Relaxed structures from a DFT study of Al substituting for Si at the coincidence interface of B20 CoSi(001) with O-terminated α-quartz SiO2(0001)

They can include metastable forms and reference structures, such as a clean host or a free molecule. Learned potentials proposed many of the starting structures, and made any amorphous part.

A slab (AlCo81O84Si115, net moment 17.1 μB), relaxed in r2SCAN with the first 53 atoms held:
281
Lattice="8.7644 0 0 -4.3822 17.5288 0 0 0 35.24" pbc="T T F"
Si 1.779 1.91 15.223
Si 1.935 6.838 15.227
Si 5.923 9.866 15.174
Si 1.665 12.05 15.224
Si -2.712 14.77 15.237
Si 5.79 0.029 15.268
Si 5.902 5.007 15.296
O 5.599 11.293 15.894
O 2.257 5.487 15.989
O 2.32 0.68 16.086
O -2.026 13.551 16.119
O 5.605 1.396 16.151
O 0.958 2.953 16.174
O -3.425 15.816 16.23
O 1.158 16.252 16.186
O 5.63 6.295 16.271
O 6.083 8.739 16.335
O 1.351 13.187 16.349
O 1.503 8 16.36
O 1.635 10.843 16.373
O 6.093 3.86 16.478
Si -2.283 12.115 17.011
Si 5.41 2.585 17.376
Si 5.689 7.503 17.513
Co 2.191 9.478 17.699
Si 1.246 11.928 17.727
Si 1.324 3.064 17.773
Si 1.353 16.142 17.834
Si -3.097 16.15 17.826
Co 2.169 0.791 17.932
Co 6.529 5.221 17.875
Co 2.159 5.287 17.875
Si 1.224 7.343 17.906
Co -2.199 9.685 18.043
Co 2.145 14.01 18.05
Co 6.538 0.801 18.093
Co -2.212 14.024 18.121
Si -0.047 0.686 18.599
Si -0.047 5.081 18.567
Si -0.059 9.455 18.641
Si 4.325 13.792 18.649
Co 3.506 2.916 18.703
Si 4.292 5.077 18.677
Si 4.324 9.534 18.676
Co -0.844 11.763 18.687
Si 4.316 0.619 18.761
Co 7.871 2.94 18.836
Co -0.959 7.318 18.767
Co 3.523 7.393 18.766
Si -0.055 13.936 18.759
Co 3.342 11.687 18.855
Co -0.933 16.084 18.909
Co 3.48 16.097 18.883
O 3.844 3.492 6.537
O -0.763 5.775 6.504
O 3.689 8.125 6.607
O -0.448 11.113 6.555
O -0.416 16.078 6.572
O 7.138 1.267 6.728
O 3.516 12.852 6.778
O 1.088 4.451 7.741
O 6.395 2.263 7.75
O 1.15 9.532 7.782
O 1.084 14.438 7.924
O 2.404 15.053 7.931
O 2.386 5.026 8.043
Si -0.184 5.532 7.991
Si 3.529 3.782 8.1
Si 3.531 8.796 8.069
O 2.456 10.094 8.082
Si -0.073 10.656 8.055
Si 3.466 13.756 8.111
Si -0.1 15.621 8.084
Si 7.648 1.362 8.265
O 4.853 14.468 8.53
O 0.298 1.998 8.613
O 4.866 9.464 8.674
O 0.429 6.809 8.759
O -1.314 9.946 8.799
O -1.335 14.912 8.838
O 2.892 2.527 8.908
O 4.755 4.414 8.937
O 7.413 4.905 8.918
O 0.468 11.811 9.042
O 0.446 16.803 9.043
O 3.003 7.636 9.069
O 7.36 0.178 9.309
O 2.983 12.824 9.344
Si 6.144 9.564 9.646
Si -2.714 14.6 9.6
Si 1.506 2.204 9.67
Si 6.115 4.525 9.794
Si 1.614 7.203 9.771
Si 1.657 12.229 10.036
Si 1.662 17.11 10.047
O 6.435 8.155 10.388
O -2.514 13.231 10.44
O 1.637 0.854 10.525
O 6.432 3.108 10.526
O 1.103 8.47 10.635
O 1.171 3.425 10.673
O -3.089 15.767 10.651
O 1.899 5.989 10.797
O 5.814 10.66 10.796
O 2.121 15.776 10.828
O 5.871 5.642 10.946
O 2.118 10.944 10.903
O 5.527 0.692 11.108
O 1.065 13.345 11.058
Si -2.835 12.091 11.518
Si -2.982 17.126 11.493
Si 1.475 4.68 11.625
Si 6.088 7.114 11.56
Si 1.508 9.652 11.632
Si 5.981 2.113 11.721
Si 1.545 14.668 11.844
O 4.737 7.594 12.314
O 4.555 12.425 12.312
O 0.132 10.045 12.376
O 4.412 17.273 12.368
O 4.737 2.747 12.518
O 0.106 4.936 12.454
O -1.689 17.079 12.459
O 2.697 4.411 12.642
O -1.653 12.006 12.639
O 0.277 15.271 12.624
O 7.241 1.889 12.716
O -1.48 7.05 12.665
O 2.623 9.181 12.695
O 2.722 14.286 12.889
Si 8.182 0.791 13.449
Si 3.841 8.4 13.371
Si -0.636 11.01 13.387
Si -0.648 16.325 13.415
Si 3.782 3.595 13.49
Si -0.536 6.007 13.468
Si 3.834 13.28 13.467
O 0.699 1.52 14.087
O 0.284 17.456 14.11
O 0.656 6.791 14.222
O 4.75 9.492 14.162
O 0.442 11.906 14.204
O 4.72 4.652 14.303
O 4.941 14.136 14.267
O -1.427 10.051 14.434
O 3.053 2.633 14.54
O 3.242 7.379 14.456
O 3.068 12.245 14.478
O -1.495 15.453 14.475
O 7.267 0.053 14.585
O 7.304 5.21 14.551
Co 1.252 2.032 20.024
Si 6.477 4.248 20.007
Si 2.146 4.278 20.017
Co 5.621 6.396 20.031
Si 2.136 8.649 20.029
Co 1.223 10.75 19.996
Co 5.622 2.049 20.086
Co 1.258 6.41 20.051
Si 6.483 8.628 20.069
Co 5.625 10.806 20.12
Si -2.287 12.99 20.099
Si 2.11 13.036 20.116
Co -3.168 15.18 20.122
Si -2.28 17.412 20.116
Si 2.13 17.413 20.126
Co 1.238 15.189 20.171
Si 3.478 2.072 20.883
Si 7.875 2.07 20.901
Co 4.375 4.194 20.944
Si -0.889 6.439 20.856
Si 3.49 6.446 20.872
Si -0.912 10.832 20.865
Si 3.488 10.826 20.916
Si 3.489 15.205 20.949
Co 0.022 4.187 20.965
Co 0.008 8.589 20.97
Co 4.385 8.582 20.979
Co 0.009 12.945 21.002
Co 4.361 12.95 21.038
Si -0.916 15.203 20.97
Co 0.01 17.351 21.043
Co 4.375 17.356 21.034
Co 2.183 5.115 22.217
Co 6.568 5.114 22.179
Co -2.205 9.502 22.229
Co 2.181 9.521 22.216
Co 2.164 0.757 22.251
Co 6.572 0.76 22.27
Si 1.31 2.881 22.299
Si 5.67 2.89 22.289
Si 1.311 7.249 22.263
Si 5.697 7.251 22.27
Si 1.289 11.631 22.321
Si 5.702 11.644 22.339
Co -2.219 13.878 22.273
Co 2.192 13.882 22.283
Si -3.094 16.021 22.345
Si 1.296 16.031 22.373
Si -0.071 5.084 23.083
Si 4.313 5.066 23.087
Co -0.939 7.317 23.125
Co 3.45 7.304 23.125
Si -0.085 9.466 23.111
Si 4.326 9.453 23.122
Si -0.076 13.841 23.134
Si -0.074 0.693 23.168
Si 4.272 0.689 23.176
Co 3.443 2.92 23.162
Co 7.792 2.952 23.154
Co -0.931 11.68 23.19
Co 3.417 11.704 23.196
Si 4.323 13.832 23.177
Co -0.974 16.107 23.187
Co 3.422 16.078 23.21
Co 5.606 2.009 24.412
Co 1.25 6.376 24.394
Co 5.636 6.379 24.398
Co 1.288 10.711 24.431
Co 1.235 2.018 24.453
Si 2.123 4.233 24.468
Si 6.515 4.266 24.519
Si 2.154 8.588 24.458
Si 6.535 8.624 24.512
Co 5.635 10.759 24.468
Co 1.294 15.13 24.473
Co -3.155 15.157 24.495
Si -2.241 12.995 24.575
Si 2.14 12.959 24.642
Si -2.289 17.384 24.622
Si 2.101 17.388 24.609
Si -0.933 15.154 25.205
Si 3.47 2.085 25.344
Si 7.874 2.119 25.306
Co -0.004 4.248 25.333
Co 4.386 4.215 25.321
Si 3.53 6.448 25.302
Si -0.865 6.454 25.299
Co 0.02 8.582 25.302
Co 4.403 8.552 25.321
Co -0.036 13.038 25.324
Si 3.508 10.808 25.369
Si -0.781 10.862 25.439
Co 4.405 12.938 25.403
Si 3.523 15.117 25.415
Co 4.304 17.392 25.375
Co -0.035 17.355 25.467
Co 2.178 5.156 26.52
Co 6.481 1.008 26.649
Co 6.551 5.202 26.602
Co 2.231 9.399 26.573
Co -2.174 9.526 26.605
Co 2.142 0.811 26.712
Si 1.276 7.278 26.788
Co 2.158 13.721 26.849
Co -2.21 13.921 26.778
Co 2.197 16.28 26.795
Si 1.251 2.984 26.88
Si 5.658 7.303 26.909
Co 1.132 11.476 26.863
Si 5.728 11.611 26.936
Si 5.627 3.091 27.007
Co 0.21 15.155 27.092
Co -3.918 16.038 27.335
Si -0.12 0.866 27.449
Co -0.904 7.364 27.428
Si -1.635 16.293 27.384
Si 4.362 0.92 27.507
Co 7.845 3.048 27.452
Co 3.424 3.052 27.479
Si 4.327 5.18 27.499
Co 3.452 7.307 27.47
Si 4.376 9.432 27.525
Si -0.042 9.481 27.528
Co 3.48 11.558 27.502
Si -0.059 5.174 27.616
Si -0.268 13.03 27.61
Si 4.424 13.632 27.633
Si 2.878 15.209 28.612
Si 1.972 10.355 28.752
Al 2.122 5.896 28.899

A slab (AlCo81O84Si115, net moment 17.5 μB), relaxed in r2SCAN with the first 53 atoms held:
281
Lattice="8.7644 0 0 -4.3822 17.5288 0 0 0 35.24" pbc="T T F"
Si 1.779 1.91 15.223
Si 1.935 6.838 15.227
Si 5.923 9.866 15.174
Si 1.665 12.05 15.224
Si -2.712 14.77 15.237
Si 5.79 0.029 15.268
Si 5.902 5.007 15.296
O 5.599 11.293 15.894
O 2.257 5.487 15.989
O 2.32 0.68 16.086
O -2.026 13.551 16.119
O 5.605 1.396 16.151
O 0.958 2.953 16.174
O -3.425 15.816 16.23
O 1.158 16.252 16.186
O 5.63 6.295 16.271
O 6.083 8.739 16.335
O 1.351 13.187 16.349
O 1.503 8 16.36
O 1.635 10.843 16.373
O 6.093 3.86 16.478
Si -2.283 12.115 17.011
Si 5.41 2.585 17.376
Si 5.689 7.503 17.513
Co 2.191 9.478 17.699
Si 1.246 11.928 17.727
Si 1.324 3.064 17.773
Si 1.353 16.142 17.834
Si -3.097 16.15 17.826
Co 2.169 0.791 17.932
Co 6.529 5.221 17.875
Co 2.159 5.287 17.875
Si 1.224 7.343 17.906
Co -2.199 9.685 18.043
Co 2.145 14.01 18.05
Co 6.538 0.801 18.093
Co -2.212 14.024 18.121
Si -0.047 0.686 18.599
Si -0.047 5.081 18.567
Si -0.059 9.455 18.641
Si 4.325 13.792 18.649
Co 3.506 2.916 18.703
Si 4.292 5.077 18.677
Si 4.324 9.534 18.676
Co -0.844 11.763 18.687
Si 4.316 0.619 18.761
Co 7.871 2.94 18.836
Co -0.959 7.318 18.767
Co 3.523 7.393 18.766
Si -0.055 13.936 18.759
Co 3.342 11.687 18.855
Co -0.933 16.084 18.909
Co 3.48 16.097 18.883
O 3.845 3.493 6.538
O -0.755 5.771 6.502
O 3.691 8.118 6.612
O -0.438 11.121 6.559
O -0.388 16.18 6.609
O 7.13 1.287 6.725
O 3.471 12.957 6.707
O 6.384 2.274 7.754
O 1.08 4.444 7.758
O 1.14 9.521 7.787
O 2.352 15.029 7.894
O 2.381 5.024 8.033
Si -0.189 5.532 7.995
O 1.037 14.418 8.027
Si 3.525 3.782 8.101
Si 3.525 8.789 8.071
O 2.447 10.085 8.075
Si -0.079 10.65 8.059
Si 3.441 13.762 8.104
Si -0.117 15.64 8.101
Si 7.635 1.366 8.264
O 4.828 14.461 8.54
O 0.285 1.998 8.622
O 4.854 9.468 8.681
O 0.424 6.811 8.761
O -1.326 9.938 8.79
O -1.363 14.916 8.825
O 2.883 2.53 8.908
O 4.749 4.414 8.941
O 7.406 4.909 8.921
O 2.999 7.632 9.075
O 0.456 11.795 9.059
O 0.414 16.82 9.073
O 7.341 0.172 9.295
O 2.976 12.816 9.331
Si 6.137 9.561 9.647
Si -2.73 14.596 9.6
Si 1.5 2.198 9.671
Si 6.11 4.525 9.797
Si 1.61 7.197 9.774
Si 1.656 12.222 10.036
Si 1.652 17.113 10.054
O 6.429 8.15 10.385
O -2.519 13.223 10.432
O 1.64 0.84 10.512
O 6.428 3.107 10.527
O 1.101 8.459 10.648
O 1.168 3.407 10.69
O -3.102 15.755 10.662
O 1.896 5.973 10.788
O 5.816 10.655 10.801
O 2.115 15.767 10.813
O 2.127 10.933 10.895
O 5.866 5.639 10.952
O 5.54 0.689 11.131
O 1.073 13.332 11.069
Si -2.838 12.09 11.517
Si -2.988 17.122 11.492
Si 1.47 4.673 11.628
Si 6.083 7.113 11.561
Si 1.509 9.65 11.633
Si 5.983 2.119 11.73
Si 1.545 14.665 11.841
O 4.732 7.597 12.313
O 4.552 12.428 12.309
O 0.131 10.055 12.369
O 4.403 17.285 12.361
O 4.732 2.752 12.517
O 0.1 4.938 12.452
O -1.697 17.076 12.462
O -1.657 12.01 12.641
O 0.274 15.275 12.615
O 7.241 1.906 12.73
O 2.689 4.414 12.651
O -1.485 7.052 12.668
O 2.617 9.185 12.705
O 2.723 14.295 12.89
Si 8.181 0.798 13.449
Si 3.839 8.402 13.373
Si -0.638 11.013 13.386
Si -0.65 16.325 13.414
Si 3.778 3.598 13.493
Si -0.538 6.01 13.468
Si 3.832 13.284 13.465
O 0.702 1.519 14.086
O 0.283 17.454 14.11
O 0.655 6.791 14.222
O 4.749 9.493 14.164
O 0.44 11.906 14.206
O 4.72 4.654 14.304
O 4.942 14.137 14.266
O -1.428 10.051 14.431
O 3.054 2.633 14.543
O 3.242 7.378 14.458
O 3.066 12.248 14.476
O -1.493 15.45 14.475
O 7.266 0.056 14.584
O 7.304 5.211 14.552
Co 1.251 2.035 20.022
Si 6.475 4.25 20.007
Si 2.146 4.278 20.016
Co 5.618 6.396 20.035
Si 2.138 8.649 20.031
Co 1.223 10.75 19.997
Co 5.621 2.051 20.084
Co 1.253 6.406 20.056
Si 6.482 8.628 20.072
Co 5.626 10.804 20.121
Si -2.287 12.988 20.098
Si 2.111 13.035 20.116
Co -3.168 15.18 20.12
Si -2.281 17.413 20.114
Si 2.13 17.414 20.124
Co 1.239 15.189 20.169
Si 3.476 2.074 20.882
Si 7.873 2.071 20.899
Co 4.372 4.196 20.946
Si -0.894 6.441 20.861
Si 3.491 6.448 20.877
Si -0.912 10.83 20.866
Si 3.49 10.824 20.917
Si 3.489 15.204 20.947
Co 0.021 4.19 20.966
Co 0.01 8.587 20.971
Co 4.384 8.582 20.982
Co 0.01 12.945 21
Co 4.363 12.947 21.039
Si -0.916 15.203 20.967
Co 0.01 17.352 21.039
Co 4.374 17.356 21.029
Co 2.162 0.758 22.247
Co 2.176 5.115 22.215
Co 6.563 5.116 22.182
Co -2.208 9.5 22.233
Co 2.185 9.523 22.218
Co 6.569 0.763 22.266
Si 1.307 2.881 22.297
Si 5.666 2.893 22.286
Si 1.31 7.251 22.272
Si 5.693 7.252 22.282
Si 1.294 11.634 22.318
Si 5.702 11.64 22.345
Co -2.218 13.877 22.27
Co 2.194 13.881 22.281
Si -3.094 16.021 22.337
Si 1.296 16.031 22.368
Co 7.788 2.954 23.15
Si -0.077 5.087 23.084
Si 4.309 5.069 23.092
Co -0.943 7.317 23.132
Co 3.449 7.298 23.131
Si 4.335 9.446 23.136
Si -0.088 9.47 23.108
Si -0.075 13.843 23.13
Si -0.075 0.694 23.159
Si 4.269 0.692 23.167
Co 3.435 2.929 23.165
Co -0.928 11.686 23.186
Co 3.423 11.698 23.2
Si 4.325 13.831 23.173
Co -0.973 16.106 23.179
Co 3.421 16.078 23.204
Co 1.231 2.016 24.449
Co 5.599 2.013 24.405
Co 1.244 6.375 24.405
Co 5.632 6.375 24.413
Co 1.287 10.721 24.424
Si 2.116 4.233 24.485
Si 6.506 4.264 24.526
Si 2.167 8.605 24.451
Si 6.525 8.621 24.529
Co 5.647 10.76 24.486
Co 1.292 15.13 24.467
Co -3.154 15.159 24.485
Si -2.236 12.996 24.574
Si 2.147 12.959 24.637
Si -2.292 17.383 24.607
Si 2.099 17.391 24.595
Si -0.934 15.162 25.202
Si 3.466 2.07 25.338
Si 7.869 2.111 25.295
Co -0.015 4.237 25.324
Co 4.374 4.213 25.335
Si 3.523 6.436 25.317
Si -0.875 6.458 25.312
Co 4.4 8.536 25.34
Co 0.011 8.592 25.291
Co -0.026 13.051 25.325
Si 3.534 10.812 25.388
Si -0.778 10.872 25.432
Co 4.411 12.954 25.396
Si 3.523 15.126 25.404
Co -0.035 17.354 25.446
Co 4.303 17.389 25.36
Co 6.47 1.008 26.631
Co 2.159 5.133 26.564
Co 6.549 5.206 26.617
Si 1.308 7.325 26.631
Co 2.226 9.438 26.557
Co -2.119 9.532 26.617
Co 2.128 0.795 26.697
Co 2.149 13.755 26.827
Co -2.213 13.931 26.769
Co 2.196 16.292 26.787
Si 1.241 2.958 26.883
Co 1.118 11.503 26.862
Si 5.619 3.084 27.016
Si 5.655 7.308 26.95
Si 5.709 11.611 26.953
Co 0.204 15.182 27.095
Co -3.928 16.045 27.33
Si -0.134 0.851 27.44
Co 7.83 3.017 27.446
Si -1.653 16.29 27.392
Si 4.356 0.88 27.498
Co 3.424 3.004 27.468
Si 4.295 5.151 27.522
Co 3.392 7.242 27.489
Co -0.839 7.353 27.488
Si -0.012 9.493 27.539
Co 3.423 11.651 27.489
Si -0.076 5.096 27.579
Si -0.281 13.056 27.611
Si 4.424 13.673 27.619
Al 4.394 9.455 27.677
Si 2.858 15.22 28.612
Si 1.613 6.325 28.746
Si 1.998 10.37 28.738

A slab (AlCo81O84Si115, net moment 17.3 μB), relaxed in r2SCAN with the first 53 atoms held:
281
Lattice="8.7644 0 0 -4.3822 17.5288 0 0 0 35.24" pbc="T T F"
Si 1.779 1.91 15.223
Si 1.935 6.838 15.227
Si 5.923 9.866 15.174
Si 1.665 12.05 15.224
Si -2.712 14.77 15.237
Si 5.79 0.029 15.268
Si 5.902 5.007 15.296
O 5.599 11.293 15.894
O 2.257 5.487 15.989
O 2.32 0.68 16.086
O -2.026 13.551 16.119
O 5.605 1.396 16.151
O 0.958 2.953 16.174
O -3.425 15.816 16.23
O 1.158 16.252 16.186
O 5.63 6.295 16.271
O 6.083 8.739 16.335
O 1.351 13.187 16.349
O 1.503 8 16.36
O 1.635 10.843 16.373
O 6.093 3.86 16.478
Si -2.283 12.115 17.011
Si 5.41 2.585 17.376
Si 5.689 7.503 17.513
Co 2.191 9.478 17.699
Si 1.246 11.928 17.727
Si 1.324 3.064 17.773
Si 1.353 16.142 17.834
Si -3.097 16.15 17.826
Co 2.169 0.791 17.932
Co 6.529 5.221 17.875
Co 2.159 5.287 17.875
Si 1.224 7.343 17.906
Co -2.199 9.685 18.043
Co 2.145 14.01 18.05
Co 6.538 0.801 18.093
Co -2.212 14.024 18.121
Si -0.047 0.686 18.599
Si -0.047 5.081 18.567
Si -0.059 9.455 18.641
Si 4.325 13.792 18.649
Co 3.506 2.916 18.703
Si 4.292 5.077 18.677
Si 4.324 9.534 18.676
Co -0.844 11.763 18.687
Si 4.316 0.619 18.761
Co 7.871 2.94 18.836
Co -0.959 7.318 18.767
Co 3.523 7.393 18.766
Si -0.055 13.936 18.759
Co 3.342 11.687 18.855
Co -0.933 16.084 18.909
Co 3.48 16.097 18.883
O 3.844 3.494 6.538
O -0.757 5.772 6.502
O 3.688 8.121 6.612
O -0.443 11.124 6.561
O -0.392 16.182 6.61
O 7.131 1.286 6.724
O 3.47 12.957 6.708
O 6.386 2.273 7.752
O 1.08 4.445 7.756
O 1.14 9.525 7.782
O 2.352 15.03 7.894
O 2.38 5.025 8.034
Si -0.189 5.532 7.995
O 1.036 14.419 8.021
Si 3.525 3.782 8.101
Si 3.524 8.79 8.072
O 2.446 10.086 8.078
Si -0.08 10.651 8.059
Si 3.44 13.762 8.104
Si -0.117 15.64 8.1
Si 7.636 1.366 8.263
O 4.828 14.461 8.54
O 0.286 1.997 8.621
O 4.854 9.467 8.681
O 0.423 6.811 8.761
O -1.326 9.938 8.79
O -1.363 14.915 8.825
O 2.884 2.53 8.909
O 4.75 4.415 8.94
O 7.407 4.908 8.922
O 2.999 7.632 9.075
O 0.456 11.795 9.06
O 0.416 16.819 9.073
O 7.342 0.173 9.295
O 2.976 12.817 9.331
Si 6.136 9.561 9.647
Si -2.73 14.596 9.6
Si 1.501 2.198 9.671
Si 6.11 4.525 9.797
Si 1.609 7.197 9.774
Si 1.656 12.222 10.037
Si 1.653 17.113 10.054
O 6.429 8.15 10.385
O -2.519 13.224 10.432
O 1.64 0.841 10.513
O 6.428 3.106 10.527
O 1.102 8.46 10.646
O 1.167 3.409 10.688
O -3.101 15.756 10.661
O 1.895 5.974 10.789
O 5.815 10.655 10.801
O 2.117 15.767 10.814
O 2.128 10.934 10.896
O 5.865 5.639 10.951
O 5.541 0.689 11.13
O 1.072 13.333 11.069
Si -2.838 12.09 11.517
Si -2.988 17.122 11.492
Si 1.47 4.673 11.628
Si 6.084 7.113 11.561
Si 1.509 9.651 11.633
Si 5.983 2.119 11.73
Si 1.545 14.665 11.841
O 4.733 7.598 12.313
O 4.552 12.428 12.309
O 0.131 10.055 12.369
O 4.404 17.284 12.36
O 4.733 2.75 12.518
O 0.101 4.937 12.453
O -1.697 17.076 12.462
O 2.691 4.413 12.649
O -1.657 12.01 12.641
O 0.275 15.275 12.615
O 7.242 1.906 12.729
O -1.484 7.051 12.667
O 2.617 9.184 12.704
O 2.723 14.294 12.89
Si 8.181 0.798 13.449
Si 3.839 8.402 13.373
Si -0.638 11.013 13.386
Si -0.65 16.325 13.414
Si 3.779 3.597 13.492
Si -0.538 6.009 13.468
Si 3.832 13.284 13.465
O 0.702 1.519 14.086
O 0.283 17.455 14.11
O 0.655 6.791 14.222
O 4.749 9.493 14.164
O 0.44 11.906 14.206
O 4.72 4.654 14.303
O 4.942 14.137 14.266
O -1.429 10.051 14.431
O 3.054 2.634 14.543
O 3.243 7.378 14.458
O 3.066 12.247 14.476
O -1.493 15.45 14.475
O 7.266 0.056 14.584
O 7.304 5.211 14.552
Co 1.252 2.034 20.023
Si 6.475 4.248 20.007
Si 2.146 4.278 20.018
Co 5.618 6.395 20.035
Si 2.136 8.648 20.031
Co 1.222 10.749 19.996
Co 5.62 2.05 20.085
Co 1.252 6.406 20.057
Si 6.48 8.626 20.069
Co 5.626 10.804 20.119
Si -2.287 12.989 20.097
Si 2.111 13.035 20.115
Co -3.167 15.182 20.119
Si -2.28 17.414 20.115
Si 2.131 17.414 20.125
Co 1.24 15.19 20.169
Si 3.476 2.075 20.884
Si 7.874 2.071 20.9
Co 4.372 4.195 20.947
Si -0.895 6.439 20.861
Si 3.489 6.448 20.878
Si -0.912 10.831 20.865
Si 3.489 10.824 20.915
Si 3.491 15.204 20.946
Co 0.022 4.189 20.968
Co 0.007 8.586 20.973
Co 4.384 8.581 20.979
Co 0.01 12.944 20.999
Co 4.363 12.949 21.035
Si -0.915 15.203 20.967
Co 0.01 17.352 21.041
Co 4.375 17.357 21.029
Co 2.164 0.759 22.249
Co 2.174 5.117 22.218
Co 6.562 5.113 22.182
Co -2.206 9.498 22.229
Co 2.181 9.522 22.216
Co 6.571 0.762 22.268
Si 1.307 2.883 22.302
Si 5.665 2.891 22.289
Si 5.692 7.25 22.28
Si 1.308 7.251 22.273
Si 1.29 11.632 22.317
Si 5.706 11.642 22.336
Co -2.215 13.877 22.268
Co 2.194 13.882 22.279
Si -3.091 16.021 22.337
Si 1.298 16.031 22.368
Si -0.076 5.087 23.088
Si 4.307 5.07 23.092
Co -0.944 7.314 23.13
Co 3.446 7.303 23.135
Si 4.329 9.447 23.125
Si -0.089 9.468 23.113
Si -0.073 13.84 23.13
Si -0.072 0.694 23.162
Si 4.27 0.692 23.17
Co 3.435 2.931 23.171
Co 7.788 2.952 23.152
Co -0.929 11.679 23.188
Co 3.422 11.703 23.189
Si 4.328 13.832 23.169
Co -0.972 16.106 23.18
Co 3.426 16.077 23.202
Co 5.598 2.009 24.41
Co 1.243 6.382 24.412
Co 5.63 6.374 24.411
Co 1.288 10.724 24.425
Co 1.235 2.016 24.454
Si 2.118 4.24 24.499
Si 6.502 4.26 24.52
Si 2.155 8.611 24.457
Si 6.529 8.621 24.521
Co 5.64 10.756 24.463
Co 1.299 15.13 24.466
Co -3.147 15.153 24.483
Si -2.23 12.991 24.567
Si 2.146 12.964 24.631
Si -2.288 17.381 24.612
Si 2.101 17.386 24.597
Si -0.924 15.155 25.198
Si 3.466 2.072 25.343
Si 7.871 2.103 25.296
Co -0.012 4.233 25.327
Co 4.367 4.219 25.337
Si 3.519 6.439 25.316
Si -0.877 6.457 25.316
Co 4.401 8.538 25.338
Co -0.006 8.607 25.298
Co -0.029 13.037 25.318
Si 3.527 10.827 25.356
Co 4.422 12.947 25.398
Si 3.532 15.122 25.401
Co 4.307 17.383 25.361
Si -0.775 10.853 25.468
Co -0.033 17.348 25.454
Co 6.471 0.997 26.632
Co 2.159 5.163 26.589
Co 6.541 5.184 26.604
Si 1.299 7.362 26.621
Co -2.21 9.51 26.616
Co 2.266 9.454 26.564
Co 2.136 0.791 26.705
Co 1.181 11.521 26.845
Co 2.186 13.742 26.829
Co -2.191 13.929 26.76
Co 2.206 16.278 26.791
Si 1.245 2.961 26.892
Si 5.772 11.62 26.935
Si 5.617 3.077 27.006
Si 5.667 7.295 26.952
Co 0.221 15.14 27.088
Co -3.907 16.032 27.328
Si -0.129 0.838 27.44
Co 7.829 2.999 27.444
Si -1.624 16.283 27.383
Si 4.359 0.894 27.501
Co 3.424 3.015 27.471
Si 4.297 5.167 27.525
Co -0.853 7.278 27.498
Co 3.41 7.303 27.492
Si 4.383 9.432 27.524
Co 3.541 11.591 27.494
Si -0.082 5.07 27.575
Si -0.278 13.007 27.606
Si 4.455 13.65 27.625
Al -0.059 9.525 27.709
Si 2.89 15.212 28.61
Si 1.512 6.432 28.747
Si 2.08 10.456 28.745
